Relaxed point defects in MgSiAs2 (I-42d)

Each is one defect in a periodic cell, named by the atoms that it adds and removes. Nearby atoms may have rearranged, and its site needn't be the most stable one. Unless it was free, the lattice is the bulk crystal's, which may come from another functional.

One As vacancy (As23Mg12Si12, charge +3), relaxed in r2SCAN+rVV10:
47
Lattice="-8.8616 2.9539 -5.3166 -2.9539 8.8616 5.3166 2.9539 8.8616 -5.3166" pbc="T T T"
Mg -5.917 8.727 -8.007
Mg -6.116 14.993 -7.819
Si -2.71 11.381 -7.594
As -7.314 13.027 -6.716
As -7.549 7.132 -6.571
As -4.521 10.456 -6.617
Si -5.685 6.285 -5.661
Si -5.887 11.847 -5.271
Mg -2.947 14.792 -5.264
Si -5.926 17.685 -5.313
Mg -2.903 8.799 -5.223
As -1.21 10.345 -3.981
As -7.19 10.375 -4.009
As -4.577 13.27 -3.971
As -7.158 16.181 -4.021
As -4.684 7.335 -3.903
As 1.228 7.281 -3.906
Mg -2.919 5.823 -2.674
Si -0.008 8.834 -2.666
Si -5.943 8.925 -2.676
Mg -8.902 11.828 -2.711
Si -5.844 14.763 -2.7
Mg -2.895 11.807 -2.636
Mg -2.962 17.757 -2.631
As -1.557 7.63 -1.387
As -4.462 10.166 -1.354
As -7.41 13.528 -1.412
As -1.449 1.718 -1.292
As -4.441 4.193 -1.27
As -7.345 7.612 -1.321
As -10.302 10.165 -1.3
As -1.437 13.524 -1.333
As -4.426 16.027 -1.318
Mg 0.028 11.774 -0.079
Mg -0.224 17.531 -0.094
Mg -0.047 6.054 -0.033
Si -3.004 8.887 -0.034
Mg -5.904 11.877 -0.042
Si -2.956 14.728 -0.019
Si -2.901 2.978 0.059
As -1.692 4.558 1.297
As -4.243 7.441 1.339
As -1.669 10.327 1.25
As -7.613 10.383 1.27
As -4.219 13.255 1.305
Si -2.958 11.745 2.566
Si -2.974 5.986 2.67

One As vacancy (As23Mg12Si12, charge -3), loosely relaxed in r2SCAN+rVV10:
47
Lattice="-8.8616 2.9539 -5.3166 -2.9539 8.8616 5.3166 2.9539 8.8616 -5.3166" pbc="T T T"
Mg -5.635 11.817 -10.314
Si -3.73 11.945 -8.253
Mg -5.911 8.945 -8.102
As -7.392 7.354 -6.758
As -7.202 13.084 -6.822
As -4.511 10.448 -6.571
Mg -2.898 8.904 -5.299
Si -5.965 11.741 -5.301
Si -6.208 6.029 -5.152
As 1.208 7.404 -4.11
As -4.642 7.465 -3.986
As -1.16 10.381 -4.029
As -4.707 13.275 -3.977
As -7.199 16.223 -4.039
As -7.249 10.358 -3.876
Mg -8.05 5.473 -3.003
Si 0.028 8.861 -2.696
Mg -2.959 11.789 -2.731
Mg -3.085 5.85 -2.57
Si -5.887 8.88 -2.602
Mg -8.91 11.871 -2.557
Si -6.01 14.748 -2.631
As -4.445 3.978 -1.407
As -1.489 13.496 -1.393
As -4.456 16.039 -1.376
As -7.316 7.512 -1.331
As -1.492 7.614 -1.347
As -10.354 10.115 -1.266
As -1.284 1.619 -1.222
As -4.466 10.217 -1.247
As -7.549 13.612 -1.177
Mg 0.087 11.782 -0.182
Mg -5.801 5.744 -0.075
Si -2.789 3.066 -0.016
Mg -0.046 5.916 0.047
Si -8.819 8.831 -0.024
Si -2.952 8.889 0.002
Si -3.001 14.739 -0.049
Mg -6.086 11.849 0.104
As -4.201 7.367 1.324
As -1.64 10.39 1.286
As -4.27 13.29 1.333
As -7.85 10.445 1.431
As -1.47 4.323 1.544
Si -2.868 5.874 2.632
Mg -5.911 8.971 2.678
Si -2.927 11.858 2.668

One As vacancy (As23Mg12Si12, charge +1), relaxed in r2SCAN+rVV10:
47
Lattice="-8.8616 2.9539 -5.3166 -2.9539 8.8616 5.3166 2.9539 8.8616 -5.3166" pbc="T T T"
Mg -5.843 11.783 -10.471
Mg -5.902 8.792 -7.893
As -7.304 13.116 -6.771
As -4.456 10.595 -6.672
As -7.429 7.111 -6.589
Mg -8.823 14.764 -5.383
Mg -2.961 8.852 -5.342
Si -5.921 11.849 -5.331
Mg -2.963 14.771 -5.276
Si -5.912 17.677 -5.316
Si -5.982 5.832 -5.229
As -4.689 7.363 -3.995
As -7.191 10.341 -4.04
As -1.266 10.342 -4.036
As -4.67 13.288 -3.951
As -7.193 16.221 -3.967
As 1.274 7.33 -3.923
Mg -8.803 5.95 -2.829
Si -5.919 2.959 -2.706
Mg -2.939 5.931 -2.679
Si -5.916 8.885 -2.686
Si 0.005 8.875 -2.696
Mg -8.862 11.799 -2.686
Mg -2.941 11.814 -2.678
Si -5.948 14.752 -2.617
Mg -2.944 17.735 -2.579
As -4.451 4.248 -1.366
As -7.373 7.572 -1.371
As -1.485 7.645 -1.361
As -4.431 10.138 -1.355
As -10.317 10.148 -1.28
As -7.444 13.462 -1.276
As -1.472 13.507 -1.339
As -4.443 16.006 -1.298
As -1.402 1.674 -1.235
Mg -0.031 5.942 -0.06
Si -2.952 2.971 -0.014
Si -2.965 8.883 -0.015
Mg -5.893 11.809 -0.013
Si -2.945 14.737 0.013
As -1.713 4.491 1.3
As -4.234 7.424 1.335
As -7.594 10.329 1.313
As -1.655 10.337 1.292
As -4.216 13.269 1.35
Si -2.934 11.775 2.645
Si -2.975 5.963 2.685

One As vacancy (As23Mg12Si12, charge -1), loosely relaxed in r2SCAN+rVV10:
47
Lattice="-8.8616 2.9539 -5.3166 -2.9539 8.8616 5.3166 2.9539 8.8616 -5.3166" pbc="T T T"
Mg -5.898 8.957 -8.057
Si -3.244 11.711 -8.063
As -7.415 7.321 -6.793
As -7.202 13.089 -6.81
As -4.418 10.399 -6.476
Mg -8.777 14.727 -5.435
Si -5.918 11.756 -5.307
Mg -2.932 14.697 -5.296
Si -5.86 17.639 -5.305
Si -6.33 5.911 -5.233
Mg -2.949 8.729 -5.181
Mg -8.241 3.24 -4.898
As 1.351 7.516 -4.139
As -4.791 7.302 -3.991
As -7.255 10.337 -3.972
As -1.265 10.354 -3.99
As -7.207 16.217 -3.991
As -4.708 13.275 -3.934
Mg -8.57 5.839 -3.031
Mg -3.048 5.875 -2.68
Si -5.931 8.853 -2.671
Si 0.056 8.881 -2.73
Mg -2.982 11.81 -2.654
Mg -8.887 11.841 -2.646
Si -6.016 14.739 -2.59
Mg -2.859 17.734 -2.519
As -4.522 4.114 -1.434
As -7.371 7.51 -1.382
As -1.509 7.646 -1.426
As -1.451 13.505 -1.359
As -4.495 10.151 -1.306
As -4.437 16 -1.318
As -1.276 1.676 -1.163
As -10.292 10.154 -1.213
As -7.581 13.556 -1.198
Mg -0.06 5.949 -0.085
Si -2.957 2.955 -0.034
Si -2.961 8.894 -0.029
Mg -6.042 11.833 0.022
Si -2.909 14.776 -0.007
As -1.667 4.432 1.317
As -4.199 7.391 1.324
As -1.668 10.373 1.282
As -4.252 13.309 1.281
As -7.602 10.256 1.411
Si -2.964 11.868 2.624
Si -2.909 5.956 2.692

One As vacancy (As23Mg12Si12, charge +2, atomic moments summing to 0.3 μB), loosely relaxed in r2SCAN+rVV10:
47
Lattice="-8.8616 2.9539 -5.3166 -2.9539 8.8616 5.3166 2.9539 8.8616 -5.3166" pbc="T T T"
Mg -5.881 8.791 -7.97
Mg -6.001 14.894 -7.934
Si -2.89 11.627 -7.83
As -7.316 13.047 -6.714
As -7.497 7.179 -6.64
As -4.466 10.482 -6.588
Si -5.809 6.124 -5.509
Mg -2.897 8.821 -5.258
Si -5.899 11.821 -5.29
Mg -2.945 14.772 -5.269
Si -5.907 17.687 -5.31
As -1.227 10.346 -3.985
As -7.199 10.356 -4.004
As -4.623 13.272 -3.964
As -7.174 16.206 -4.008
As 1.245 7.304 -3.918
As -4.673 7.354 -3.937
Mg -2.942 5.855 -2.656
Si -0.001 8.846 -2.67
Si -5.93 8.904 -2.676
Mg -8.892 11.822 -2.696
Mg -2.921 11.809 -2.65
Si -5.885 14.772 -2.678
Mg -2.948 17.745 -2.616
As -1.527 7.629 -1.372
As -7.422 13.513 -1.37
As -1.429 1.7 -1.271
As -4.453 4.198 -1.303
As -7.349 7.593 -1.334
As -10.302 10.144 -1.298
As -4.449 10.147 -1.346
As -1.453 13.519 -1.338
As -4.428 16.02 -1.316
Mg 0.031 11.794 -0.074
Si -2.926 2.968 0.029
Mg -0.046 6.002 -0.029
Si -2.984 8.88 -0.021
Mg -5.92 11.845 -0.037
Si -2.955 14.732 -0.007
Mg -0.109 17.59 -0.006
As -1.691 4.509 1.306
As -4.237 7.425 1.339
As -7.59 10.349 1.297
As -1.668 10.339 1.269
As -4.235 13.264 1.315
Si -2.958 11.768 2.594
Si -2.967 5.966 2.671

One As vacancy (As23Mg12Si12, charge -2, atomic moments summing to 0.3 μB), loosely relaxed in r2SCAN+rVV10:
47
Lattice="-8.8616 2.9539 -5.3166 -2.9539 8.8616 5.3166 2.9539 8.8616 -5.3166" pbc="T T T"
Si -3.219 11.716 -8.078
Mg -5.893 8.904 -8.024
As -7.454 7.295 -6.754
As -7.218 13.086 -6.775
As -4.401 10.389 -6.49
Mg -8.763 14.737 -5.395
Si -5.895 11.752 -5.317
Si -5.867 17.662 -5.292
Si -6.484 5.779 -5.204
Mg -3.001 8.663 -5.184
Mg -8.105 3.403 -4.901
As 1.398 7.515 -4.118
As -4.884 7.215 -4.011
As -1.273 10.306 -3.999
As -7.248 10.351 -3.969
As -4.628 13.273 -4.009
As -7.16 16.207 -3.969
Mg -8.628 5.888 -3.026
Mg -3.058 5.873 -2.712
Si -5.947 8.828 -2.685
Si 0.068 8.859 -2.716
Mg -2.96 11.804 -2.666
Mg -8.867 11.879 -2.609
Si -5.928 14.701 -2.614
Mg -2.863 17.763 -2.519
As -4.498 4.102 -1.446
As -7.399 7.529 -1.371
As -1.517 7.626 -1.418
As -4.493 10.137 -1.332
As -1.449 13.508 -1.335
As -4.401 16.013 -1.325
As -10.306 10.183 -1.201
As -7.541 13.619 -1.233
As -1.276 1.672 -1.149
Mg -6.059 11.851 -0.05
Si -2.966 2.946 -0.021
Mg -5.856 5.858 -0.049
Mg -0.076 5.935 -0.044
Si -2.963 8.899 -0.027
Si -2.893 14.792 0.014
As -4.225 7.41 1.323
As -1.678 10.382 1.289
As -4.268 13.308 1.256
As -1.724 4.449 1.352
As -7.581 10.273 1.399
Si -2.993 11.876 2.625
Si -2.939 5.98 2.705

One Mg vacancy (As24Mg11Si12, charge -2), loosely relaxed in r2SCAN+rVV10:
47
Lattice="-8.8616 2.9539 -5.3166 -2.9539 8.8616 5.3166 2.9539 8.8616 -5.3166" pbc="T T T"
Mg -5.938 8.968 -8.163
As -7.331 7.232 -6.707
As -4.456 10.565 -6.697
As -7.402 13.091 -6.686
Mg -2.961 8.882 -5.383
Si -5.921 5.915 -5.323
Mg -8.852 8.851 -5.319
Si -5.941 11.815 -5.346
As -7.227 4.265 -4.262
As 1.311 7.552 -4.199
As -4.63 7.409 -4.008
As -1.303 10.364 -4.007
As -4.643 13.278 -4.01
As -7.154 16.221 -3.998
As -7.211 10.369 -3.945
Mg -8.824 5.782 -2.852
Si -5.929 2.982 -2.751
Mg -2.959 5.92 -2.665
Si -0.005 8.843 -2.732
Si -5.916 8.853 -2.671
Si -5.902 14.747 -2.667
Mg -2.978 11.809 -2.649
Si 0.042 14.784 -2.585
Mg -8.965 11.778 -2.506
Mg -2.825 17.761 -2.477
As -4.453 4.225 -1.363
As -7.406 7.541 -1.403
As -1.471 7.604 -1.332
As -4.445 10.11 -1.3
As -7.376 13.506 -1.318
As -1.5 13.493 -1.324
As -4.423 16.004 -1.325
As -1.307 1.648 -1.082
As -10.461 10.178 -1.09
Si -2.949 2.96 -0.038
Mg -5.899 5.924 -0.001
Si -8.848 8.84 -0.027
Si -2.947 8.854 0.033
Mg -5.933 11.8 0.046
Mg -0.007 11.801 0
Si -2.938 14.78 0.045
As -1.702 4.444 1.339
As -4.218 7.378 1.372
As -7.548 10.258 1.401
As -1.687 10.342 1.37
As -4.222 13.279 1.355
Si -2.983 11.809 2.728

One Mg vacancy (As24Mg11Si12, charge -1, atomic moments summing to 0.5 μB), relaxed in r2SCAN+rVV10:
47
Lattice="-8.8616 2.9539 -5.3166 -2.9539 8.8616 5.3166 2.9539 8.8616 -5.3166" pbc="T T T"
Mg -5.917 8.951 -8.142
As -7.323 7.236 -6.684
As -4.458 10.559 -6.691
As -7.405 13.097 -6.678
Mg -2.962 8.88 -5.37
Si -5.908 5.913 -5.315
Mg -8.855 8.864 -5.319
Si -5.944 11.816 -5.346
Mg -8.865 14.762 -5.307
As -7.251 4.316 -4.23
As 1.329 7.538 -4.188
As -4.633 7.41 -3.994
As -1.284 10.357 -4.01
As -4.645 13.275 -4.011
As -7.147 16.224 -3.992
As -7.205 10.367 -3.948
Mg -8.835 5.815 -2.794
Si -5.95 2.969 -2.746
Mg -2.946 5.924 -2.674
Si 0.01 8.844 -2.727
Si -5.918 8.86 -2.661
Mg -2.97 11.81 -2.655
Si -5.906 14.737 -2.662
Si 0.054 14.787 -2.574
Mg -8.953 11.774 -2.521
Mg -2.877 17.692 -2.546
As -4.451 4.227 -1.389
As -7.399 7.547 -1.384
As -1.469 7.607 -1.342
As -4.443 10.124 -1.302
As -7.382 13.495 -1.317
As -1.49 13.495 -1.32
As -4.435 15.997 -1.312
As -1.39 1.647 -1.18
As -10.462 10.193 -1.091
Si -2.965 2.978 -0.027
Mg -5.897 5.913 -0.003
Si -8.859 8.838 -0.034
Si -2.946 8.859 0.019
Mg -5.926 11.804 0.047
Si -2.931 14.776 0.04
As -1.698 4.44 1.338
As -4.192 7.363 1.36
As -7.577 10.276 1.38
As -1.681 10.335 1.369
As -4.208 13.267 1.364
Si -2.937 11.811 2.728

One Si vacancy (As24Mg12Si11, charge -4), relaxed in r2SCAN+rVV10:
47
Lattice="-8.8616 2.9539 -5.3166 -2.9539 8.8616 5.3166 2.9539 8.8616 -5.3166" pbc="T T T"
Mg -5.876 11.792 -10.567
Si -2.908 11.677 -7.969
Mg -5.818 9.046 -7.835
Mg -5.997 14.566 -7.772
As -7.391 7.211 -6.665
As -4.469 10.814 -6.567
As -7.416 12.91 -6.425
Mg -3.125 8.995 -5.407
Mg -8.814 14.764 -5.385
Si -5.937 5.876 -5.344
Si -0.029 11.818 -5.3
Si -5.881 17.689 -5.319
Mg -8.813 8.897 -5.193
Mg -3.02 14.62 -5.144
As -6.972 10.305 -4.139
As -4.869 13.236 -4.064
As -4.675 7.352 -4.006
As -1.362 10.358 -4.031
As -7.13 4.4 -3.936
As 1.221 7.445 -3.896
As -7.191 16.307 -3.928
Mg -8.691 11.73 -2.876
Mg -3.093 11.922 -2.784
Mg -2.952 5.906 -2.7
Si -6.063 8.788 -2.705
Si -5.79 14.804 -2.694
Mg -2.955 17.716 -2.662
Si -0.034 9.036 -2.575
Si 0.031 14.758 -2.63
As -4.407 4.23 -1.35
As -4.435 10.046 -1.431
As -10.275 10.166 -1.351
As -7.4 13.557 -1.426
As -1.467 1.677 -1.302
As -1.478 7.572 -1.343
As -1.504 13.517 -1.325
As -7.383 7.458 -1.242
As -4.467 16.141 -1.222
Mg -5.868 11.839 -0.203
Si -2.97 8.846 -0.044
Si -2.937 14.848 0.01
As -7.478 10.354 1.205
As -4.201 7.352 1.334
As -1.687 10.328 1.31
As -4.207 13.278 1.275
As -1.655 4.379 1.383
Si -2.944 11.802 2.65

One Si vacancy (As24Mg12Si11, charge -3, atomic moments summing to 0.5 μB), loosely relaxed in r2SCAN+rVV10:
47
Lattice="-8.8616 2.9539 -5.3166 -2.9539 8.8616 5.3166 2.9539 8.8616 -5.3166" pbc="T T T"
Mg -5.875 11.802 -10.582
Si -2.911 11.703 -7.979
Mg -5.835 8.995 -7.853
Mg -5.905 14.62 -7.836
As -7.401 7.204 -6.658
As -4.516 10.818 -6.594
As -7.374 12.957 -6.516
Si -5.921 5.889 -5.354
Mg -3.122 9.006 -5.365
Si -0.016 11.81 -5.303
Mg -8.825 14.763 -5.296
Mg -8.828 8.869 -5.181
Mg -3.017 14.637 -5.149
As -7.029 10.333 -4.145
As -4.884 13.256 -4.084
As -7.114 4.404 -3.967
As -4.683 7.373 -4.001
As -1.334 10.374 -3.981
As 1.247 7.401 -3.936
As -7.168 16.301 -3.932
Mg -8.721 11.725 -2.82
Mg -3.104 11.939 -2.779
Mg -2.966 5.902 -2.699
Si -6.047 8.836 -2.72
Si -5.791 14.804 -2.678
Si -0.018 8.923 -2.613
Si 0.023 14.756 -2.624
As -4.43 10.067 -1.426
As -7.394 13.55 -1.414
As -1.467 1.672 -1.31
As -4.413 4.227 -1.334
As -7.354 7.499 -1.254
As -1.481 7.548 -1.33
As -10.293 10.156 -1.336
As -1.501 13.497 -1.32
As -4.467 16.152 -1.223
Mg -5.877 11.834 -0.172
Si -8.833 8.834 -0.011
Si -2.97 8.846 -0.046
Si -2.955 14.824 -0.002
As -7.495 10.346 1.227
As -4.197 7.349 1.328
As -1.694 10.308 1.327
As -4.214 13.276 1.287
As -1.669 4.369 1.399
Mg -5.902 8.848 2.648
Si -2.947 11.802 2.65

One interstitial As atom (As25Mg12Si12, charge +1), loosely relaxed in r2SCAN+rVV10:
49
Lattice="-8.8616 2.9539 -5.3166 -2.9539 8.8616 5.3166 2.9539 8.8616 -5.3166" pbc="T T T"
As -6.23 13.451 -9.047
Mg -5.84 8.795 -8.07
Si -2.853 11.764 -7.916
Mg -6.284 15.41 -7.435
As -7.333 7.207 -6.664
As -4.392 10.492 -6.693
As -7.347 12.958 -6.655
Si -5.834 5.957 -5.366
Mg -8.825 8.849 -5.297
Mg -2.925 8.817 -5.334
Si -5.817 11.747 -5.318
As -6.857 4.05 -4.355
As -7.086 16.214 -4.137
As 1.198 7.207 -4.01
As -4.586 7.365 -3.972
As -7.133 10.335 -3.995
As -1.194 10.283 -4.029
As -4.574 13.273 -4.043
Mg -2.924 5.872 -2.655
Si -0.001 8.752 -2.695
Si -5.81 8.9 -2.702
Mg -2.856 11.817 -2.746
Mg -8.816 11.857 -2.701
Si -5.855 14.75 -2.745
Mg -2.879 17.792 -2.451
As -10.214 10.093 -1.401
As -4.337 10.174 -1.4
As -7.339 13.535 -1.393
As -1.482 13.535 -1.363
As -4.422 15.999 -1.363
As -4.387 4.218 -1.269
As -1.476 7.561 -1.304
As -7.174 7.678 -1.251
As -1.267 1.756 -1.193
Mg -5.902 11.778 -0.087
Mg -0.014 11.829 -0.085
Mg -0.068 17.38 -0.075
Si -2.898 2.967 0.037
Si -8.718 8.912 0.023
Si -2.93 8.9 -0.025
Si -3.045 14.663 -0.016
Mg -5.8 5.931 0.087
As -1.797 4.597 1.348
As -1.623 10.357 1.281
As -4.276 13.198 1.323
As -4.251 7.557 1.388
As -7.458 10.332 1.41
Si -3.024 6.029 2.648
Si -2.875 11.83 2.612

One interstitial As atom (As25Mg12Si12, charge +3), loosely relaxed in r2SCAN+rVV10:
49
Lattice="-8.8616 2.9539 -5.3166 -2.9539 8.8616 5.3166 2.9539 8.8616 -5.3166" pbc="T T T"
As -6.515 13.67 -8.985
Mg -5.83 8.858 -8.136
Si -2.918 11.832 -7.891
As -7.315 7.209 -6.784
Mg -6.462 15.467 -6.8
As -4.404 10.507 -6.706
As -7.447 12.971 -6.597
Si -5.872 5.992 -5.422
Mg -8.726 8.827 -5.363
Mg -2.921 8.816 -5.385
Si -0.035 11.755 -5.399
Si -5.806 11.749 -5.323
Mg -2.876 14.751 -5.206
As -7.08 4.306 -4.163
As 1.3 7.378 -4.068
As -7.024 16.225 -4.127
As -4.6 7.361 -4.026
As -7.108 10.317 -4.011
As -1.262 10.301 -4.024
As -4.593 13.247 -3.995
Mg -2.921 5.87 -2.739
Si -0.057 8.756 -2.729
Si -5.797 8.871 -2.704
Mg -8.769 11.808 -2.71
Mg -2.903 11.777 -2.661
Si -5.854 14.73 -2.697
Si 0.109 14.703 -2.573
As -1.401 1.722 -1.391
As -10.148 10.061 -1.365
As -7.365 13.511 -1.371
As -4.377 16.038 -1.419
As -4.403 4.28 -1.307
As -1.45 7.498 -1.335
As -4.357 10.101 -1.32
As -1.43 13.466 -1.331
As -7.166 7.669 -1.236
Mg -5.838 11.843 -0.084
Si -2.935 14.772 -0.072
Si -2.897 8.801 -0.036
Si -8.64 8.967 0.062
Mg -0.124 11.814 0.149
As -1.591 4.314 1.28
As -4.172 13.295 1.251
As -4.051 7.292 1.365
As -1.686 10.245 1.359
As -7.491 10.474 1.396
Mg -5.815 8.834 2.598
Si -2.906 11.839 2.565
Mg -2.945 8.698 5.052

One interstitial As atom (As25Mg12Si12, charge -1), loosely relaxed in r2SCAN+rVV10:
49
Lattice="-8.8616 2.9539 -5.3166 -2.9539 8.8616 5.3166 2.9539 8.8616 -5.3166" pbc="T T T"
Mg -5.924 8.795 -8.144
Si -2.972 11.751 -8.009
As -7.27 7.063 -6.731
As -4.497 10.525 -6.705
As -7.392 13.309 -6.428
Si -5.914 5.809 -5.309
Mg -3.031 8.885 -5.323
Si -5.887 11.845 -5.337
Mg -2.929 14.739 -5.297
Mg -8.841 14.966 -5.013
As -7.242 4.272 -4.072
As -7.187 10.324 -4.101
As -4.656 7.338 -3.987
As -1.316 10.428 -4.035
As -4.6 13.291 -3.952
As -6.964 16.295 -3.862
As 0.989 7.538 -3.32
Mg -8.905 5.904 -2.801
Mg -8.852 11.857 -2.83
Si -5.956 8.845 -2.721
Mg -3.011 11.801 -2.641
Si -5.816 14.74 -2.564
Mg -3.048 5.989 -2.457
Mg -2.96 17.601 -2.531
Si -0.179 9.239 -2.385
As -0.904 13.07 -1.885
As -7.354 7.516 -1.389
As -10.16 10.105 -1.436
As -7.381 13.452 -1.36
As -4.486 4.155 -1.325
As -4.548 10.157 -1.327
As -1.455 1.534 -1.212
As -1.624 7.817 -1.227
As -4.453 16 -1.123
Mg 0.222 6.12 -0.566
As -1.061 14.615 -0.086
Si -2.913 2.954 -0.05
Si -8.741 8.836 -0.036
Si -3.141 8.928 0.094
Mg -5.945 11.849 0.063
Mg -0.167 17.272 0.063
Si -3.203 14.954 0.572
As -1.387 4.517 0.861
As -1.794 10.416 1.3
As -4.216 7.317 1.405
As -7.511 10.282 1.38
As -4.397 13.25 1.624
Si -2.611 5.836 2.361
Si -3.001 11.736 2.776

One interstitial As atom (As25Mg12Si12, charge -3), loosely relaxed in r2SCAN+rVV10:
49
Lattice="-8.8616 2.9539 -5.3166 -2.9539 8.8616 5.3166 2.9539 8.8616 -5.3166" pbc="T T T"
Mg -5.823 8.716 -8.096
Si -2.941 11.727 -7.931
As -7.282 7.033 -6.675
As -4.31 10.345 -6.632
As -7.385 13.309 -6.404
Si -5.899 11.707 -5.475
Mg -2.629 8.448 -5.366
Si -5.91 5.758 -5.305
Mg -2.95 14.772 -5.145
Si -0.534 6.446 -4.405
As -7.191 10.27 -4.116
As -1.275 10.342 -4.083
As -4.739 13.233 -4.112
As -7.083 16.291 -4.138
As -7.226 4.255 -3.986
As -4.627 7.313 -4.035
As -1.386 4.366 -3.592
As 1.156 7.47 -2.881
Mg -8.836 11.849 -2.862
Mg -3.022 11.814 -2.844
Si -5.941 14.763 -2.822
Mg -8.858 5.913 -2.718
Si -5.894 8.856 -2.743
Mg -3.002 17.615 -2.567
Mg -3.024 5.989 -2.479
Si -0.133 9.24 -2.368
As -1.213 13.354 -1.842
As -4.288 15.658 -1.574
As -7.286 7.548 -1.366
As -10.201 10.183 -1.422
As -4.512 10.245 -1.376
As -7.386 13.458 -1.422
As -1.454 1.479 -1.155
As -4.485 4.204 -1.243
As -1.639 7.843 -1.231
Mg 0.17 6.084 -0.554
Si -8.736 8.905 -0.094
Si -2.894 2.952 -0.025
Si -3.12 8.998 0.049
Mg -5.869 11.963 0.049
Mg -0.135 12.082 0.077
As -1.358 14.85 0.056
Mg -0.199 17.254 0.22
As -1.407 4.506 0.98
As -7.49 10.352 1.333
As -1.76 10.434 1.298
As -4.161 7.41 1.392
Si -2.655 5.879 2.416
Si -2.994 11.682 2.82

One interstitial As atom (As25Mg12Si12, charge +2, atomic moments summing to 0.5 μB), loosely relaxed in r2SCAN+rVV10:
49
Lattice="-8.8616 2.9539 -5.3166 -2.9539 8.8616 5.3166 2.9539 8.8616 -5.3166" pbc="T T T"
As -6.327 13.604 -8.914
Mg -5.826 8.812 -8.127
Si -2.847 11.779 -7.887
Mg -6.503 15.533 -7.008
As -7.325 7.196 -6.735
As -4.383 10.48 -6.71
As -7.384 12.947 -6.629
Si -5.861 5.956 -5.399
Mg -2.915 8.802 -5.351
Mg -8.785 8.816 -5.328
Si -5.796 11.728 -5.326
Mg -2.875 14.78 -5.228
As -6.962 4.17 -4.2
As -7.039 16.216 -4.177
As -4.595 7.346 -4.01
As 1.261 7.308 -4.041
As -7.121 10.313 -4.024
As -1.225 10.286 -4.018
As -4.577 13.248 -4.025
Mg -2.928 5.856 -2.695
Si -0.035 8.745 -2.706
Si -5.805 8.877 -2.722
Mg -8.794 11.815 -2.727
Mg -2.865 11.804 -2.705
Si -5.86 14.729 -2.74
As -10.187 10.089 -1.379
As -4.342 10.13 -1.39
As -7.364 13.513 -1.403
As -1.445 13.519 -1.355
As -4.406 16.008 -1.401
As -1.342 1.741 -1.299
As -4.381 4.237 -1.257
As -1.471 7.52 -1.315
As -7.179 7.667 -1.273
Mg -0.022 17.514 -0.159
Mg -5.852 11.817 -0.119
Si -2.914 2.927 0.01
Si -2.931 8.844 -0.039
Si -8.653 8.96 0.028
Mg -0.098 11.808 0.042
Si -2.982 14.727 -0.046
As -1.695 4.476 1.345
As -1.669 10.285 1.317
As -4.222 13.252 1.275
As -4.186 7.448 1.376
As -7.442 10.414 1.388
Si -2.902 11.828 2.582
Si -2.94 5.958 2.665
Mg -5.833 8.895 2.742

One interstitial Mg atom (As24Mg13Si12, charge +2), relaxed in r2SCAN+rVV10:
49
Lattice="-8.8616 2.9539 -5.3166 -2.9539 8.8616 5.3166 2.9539 8.8616 -5.3166" pbc="T T T"
Mg -5.888 11.838 -10.569
Mg -5.884 8.879 -7.941
Si -2.941 11.824 -7.947
As -7.38 13.08 -6.689
As -7.335 7.21 -6.569
As -4.434 10.586 -6.627
Mg -2.966 8.861 -5.368
Si -5.879 5.924 -5.259
Mg -8.85 8.87 -5.258
Si -5.929 11.844 -5.341
Mg -8.723 14.812 -5.345
As -1.215 10.268 -4.067
As -4.692 13.364 -4.059
As -7.138 4.441 -3.955
As -4.611 7.429 -3.963
As 1.305 7.379 -3.958
As -7.177 10.39 -3.98
As -7.159 16.287 -3.954
Mg -2.958 11.808 -3.058
Si 0.01 8.848 -2.669
Si -5.936 8.891 -2.702
Si -5.909 14.781 -2.658
Mg -8.799 5.917 -2.624
Mg -3.029 5.964 -2.559
Mg -8.801 11.789 -2.551
Mg -2.924 17.726 -2.627
As -1.511 13.522 -1.392
As -1.453 1.684 -1.292
As -4.421 4.205 -1.276
As -1.436 7.591 -1.308
As -7.355 7.657 -1.311
As -10.361 10.129 -1.281
As -4.39 10.135 -1.346
As -7.373 13.548 -1.298
As -4.431 16.043 -1.337
Mg -2.942 11.836 -0.137
Si -2.92 2.955 0.016
Mg -5.897 5.943 -0.017
Si -2.919 8.814 0.021
Si -8.849 8.884 0.026
Si -2.953 14.847 0.013
Mg -6.012 11.824 0.058
As -4.209 7.379 1.349
As -1.649 4.405 1.363
As -7.592 10.32 1.395
As -1.62 10.339 1.404
As -4.224 13.341 1.431
Si -2.89 5.914 2.625
Si -2.911 11.836 2.806

One interstitial Mg atom (As24Mg13Si12, charge +1, atomic moments summing to 0.3 μB), relaxed in r2SCAN+rVV10:
49
Lattice="-8.8616 2.9539 -5.3166 -2.9539 8.8616 5.3166 2.9539 8.8616 -5.3166" pbc="T T T"
Mg -5.874 11.814 -10.586
Mg -5.897 8.874 -7.975
Si -2.947 11.815 -7.944
As -7.386 13.082 -6.697
As -7.317 7.195 -6.572
As -4.441 10.565 -6.637
Mg -2.965 8.844 -5.359
Si -5.93 11.837 -5.352
Si -5.872 5.903 -5.268
Mg -8.855 8.872 -5.313
Mg -8.757 14.796 -5.339
As -1.242 10.288 -4.056
As -4.686 13.354 -4.072
As -7.143 4.432 -3.956
As -4.621 7.412 -3.959
As 1.282 7.37 -3.992
As -7.181 10.366 -4.006
As -7.157 16.278 -3.975
Mg -2.961 11.839 -2.976
Si -5.948 8.877 -2.702
Si 0.005 8.852 -2.693
Si -5.902 14.776 -2.669
Mg -8.82 5.923 -2.65
Mg -8.757 11.804 -2.575
Mg -3.052 5.977 -2.512
As -4.399 10.167 -1.363
As -1.52 13.52 -1.402
As -1.461 1.673 -1.265
As -4.448 4.203 -1.262
As -7.369 7.637 -1.319
As -1.438 7.611 -1.32
As -10.292 10.166 -1.303
As -7.344 13.542 -1.293
As -4.424 16.03 -1.344
Mg -2.966 11.862 -0.071
Si -2.93 2.963 0.02
Mg -5.896 5.957 0
Si -2.907 8.846 0.011
Si -8.836 8.886 0.017
Si -2.99 14.789 0.02
Mg -5.988 11.842 0.081
As -1.638 4.431 1.322
As -4.168 7.387 1.33
As -7.581 10.317 1.4
As -1.62 10.329 1.446
As -4.256 13.368 1.533
Si -2.837 5.952 2.62
Mg -5.857 8.846 2.68
Si -2.924 11.831 2.83
